Relaxed point defects in ZrMnGe (I4/mmm)

Each is one defect in a periodic cell, named by the atoms that it adds and removes. Nearby atoms may have rearranged, and its site needn't be the most stable one. Unless it was free, the lattice is the bulk crystal's, which may come from another functional.

One Zr vacancy (Ge18Mn18Zr17), relaxed in r2SCAN:
53
Lattice="-5.7586 -5.7586 -7.0536 5.7586 -5.7586 -7.0536 0 -23.0343 -14.1071" pbc="T T T"
Zr 0 -30.704 -23.579
Ge -1.925 -28.793 -22.965
Ge 1.925 -28.793 -22.965
Mn -1.93 -26.872 -21.155
Mn 1.93 -26.872 -21.155
Mn 0 -24.941 -21.19
Ge -1.915 -24.949 -19.351
Ge 1.915 -24.949 -19.351
Zr -3.838 -23.034 -18.718
Zr 0 -23.034 -18.713
Zr 3.838 -23.034 -18.718
Zr 0 -19.196 -18.718
Zr -1.923 -24.958 -16.531
Zr 1.923 -24.958 -16.531
Zr -1.923 -21.111 -16.531
Zr 1.923 -21.111 -16.531
Ge 0 -23.034 -15.91
Ge -3.883 -19.152 -15.922
Ge 0 -19.201 -15.911
Ge 3.883 -19.152 -15.922
Ge 0 -15.351 -15.911
Mn 0 -21.126 -14.094
Mn -1.921 -19.206 -14.102
Mn 1.921 -19.206 -14.102
Mn -3.852 -17.276 -14.137
Mn 0 -17.276 -14.091
Mn 3.852 -17.276 -14.137
Mn -1.921 -15.346 -14.102
Mn 1.921 -15.346 -14.102
Mn 0 -13.426 -14.094
Ge 0 -19.203 -12.275
Ge -3.843 -15.361 -12.298
Ge 3.843 -15.361 -12.298
Ge 0 -15.349 -12.275
Ge 0 -11.517 -12.226
Zr -1.929 -13.446 -11.661
Zr 1.929 -13.446 -11.661
Zr -1.929 -9.588 -11.661
Zr 1.929 -9.588 -11.661
Zr 0 -15.365 -9.472
Zr -3.847 -11.517 -9.472
Zr 3.847 -11.517 -9.472
Ge -1.876 -9.641 -8.869
Ge 1.876 -9.641 -8.869
Mn 0 -9.61 -7.083
Mn -1.93 -7.679 -7.048
Mn 1.93 -7.679 -7.048
Mn -3.85 -5.759 -7.041
Mn 0 -5.759 -7.037
Mn 3.85 -5.759 -7.041
Ge -1.927 -5.759 -5.222
Ge 1.927 -5.759 -5.222
Zr 0 -3.838 -4.611

One Mn vacancy (Ge18Mn17Zr18, net moment 3.7 μB), relaxed in r2SCAN:
53
Lattice="-5.7586 -5.7586 -7.0536 5.7586 -5.7586 -7.0536 0 -23.0343 -14.1071" pbc="T T T"
Zr 0 -30.702 -23.58
Ge -1.93 -28.786 -22.966
Ge 1.93 -28.786 -22.966
Mn 0 -28.764 -21.161
Mn -3.894 -28.735 -21.161
Mn 3.894 -28.735 -21.161
Mn -1.959 -26.873 -21.161
Mn 1.959 -26.873 -21.161
Mn 0 -24.982 -21.161
Ge -1.93 -24.961 -19.355
Ge 1.93 -24.961 -19.355
Zr -3.841 -23.034 -18.721
Zr 0 -23.045 -18.741
Zr 3.841 -23.034 -18.721
Zr 0 -19.184 -18.741
Zr -1.902 -21.115 -16.562
Zr 1.902 -21.115 -16.562
Zr -1.918 -24.954 -16.547
Zr 1.918 -24.954 -16.547
Ge 0 -23.019 -15.922
Ge -3.829 -19.202 -15.912
Ge 0 -19.21 -15.922
Ge 3.829 -19.202 -15.912
Ge 0 -15.356 -15.922
Mn -1.865 -19.253 -14.107
Mn 1.865 -19.253 -14.107
Mn -3.822 -17.284 -14.107
Mn 0 -17.292 -14.107
Mn 3.822 -17.284 -14.107
Mn -1.91 -15.356 -14.107
Mn 1.91 -15.356 -14.107
Mn 0 -13.42 -14.107
Ge 0 -19.21 -12.292
Ge -3.836 -15.356 -12.298
Ge 0 -15.356 -12.292
Ge 3.836 -15.356 -12.298
Ge 0 -11.502 -12.292
Zr -1.918 -13.437 -11.668
Zr 1.918 -13.437 -11.668
Zr -1.902 -9.598 -11.652
Zr 1.902 -9.598 -11.652
Zr 0 -15.356 -9.483
Zr -3.841 -11.516 -9.493
Zr 0 -11.528 -9.473
Zr 3.841 -11.516 -9.493
Ge -1.922 -9.598 -8.863
Ge 1.922 -9.598 -8.863
Mn 0 -9.598 -7.054
Mn -1.937 -7.67 -7.054
Mn 1.937 -7.67 -7.054
Ge -1.93 -5.751 -5.248
Ge 1.93 -5.751 -5.248
Zr 0 -3.839 -4.624

One Ge vacancy (Ge17Mn18Zr18), relaxed in r2SCAN:
53
Lattice="-5.7586 -5.7586 -7.0536 5.7586 -5.7586 -7.0536 0 -23.0343 -14.1071" pbc="T T T"
Zr 0 -30.721 -23.613
Ge -1.92 -28.793 -22.994
Ge 1.92 -28.793 -22.994
Mn -3.861 -28.793 -21.164
Mn 0 -28.793 -21.179
Mn 3.861 -28.793 -21.164
Mn -1.926 -26.878 -21.181
Mn 1.926 -26.878 -21.181
Mn 0 -24.95 -21.176
Ge -1.924 -24.959 -19.358
Ge 1.924 -24.959 -19.358
Zr -3.855 -23.034 -18.755
Zr 3.855 -23.034 -18.755
Zr 0 -19.18 -18.755
Zr 0 -23.034 -18.732
Zr -1.921 -24.955 -16.56
Zr 1.921 -24.955 -16.56
Zr -1.921 -21.114 -16.56
Zr 1.921 -21.114 -16.56
Ge 0 -23.034 -15.911
Ge -3.84 -19.194 -15.932
Ge 0 -19.196 -15.941
Ge 3.84 -19.194 -15.932
Ge 0 -15.355 -15.941
Mn 0 -21.136 -14.11
Mn -1.915 -19.202 -14.127
Mn 1.915 -19.202 -14.127
Mn -3.843 -17.276 -14.122
Mn 0 -17.276 -14.126
Mn 3.843 -17.276 -14.122
Mn -1.915 -15.349 -14.127
Mn 1.915 -15.349 -14.127
Mn 0 -13.415 -14.11
Ge 0 -19.226 -12.304
Ge -3.834 -15.351 -12.305
Ge 3.834 -15.351 -12.305
Ge 0 -15.326 -12.304
Zr -1.931 -13.448 -11.68
Zr 1.931 -13.448 -11.68
Zr -1.931 -9.587 -11.68
Zr 1.931 -9.587 -11.68
Zr 0 -15.347 -9.506
Zr -3.83 -11.517 -9.506
Zr 0 -11.517 -9.546
Zr 3.83 -11.517 -9.506
Ge -1.918 -9.599 -8.878
Ge 1.918 -9.599 -8.878
Mn 0 -9.601 -7.069
Mn -1.926 -7.674 -7.074
Mn 1.926 -7.674 -7.074
Ge -1.95 -5.759 -5.25
Ge 1.95 -5.759 -5.25
Zr 0 -3.855 -4.648
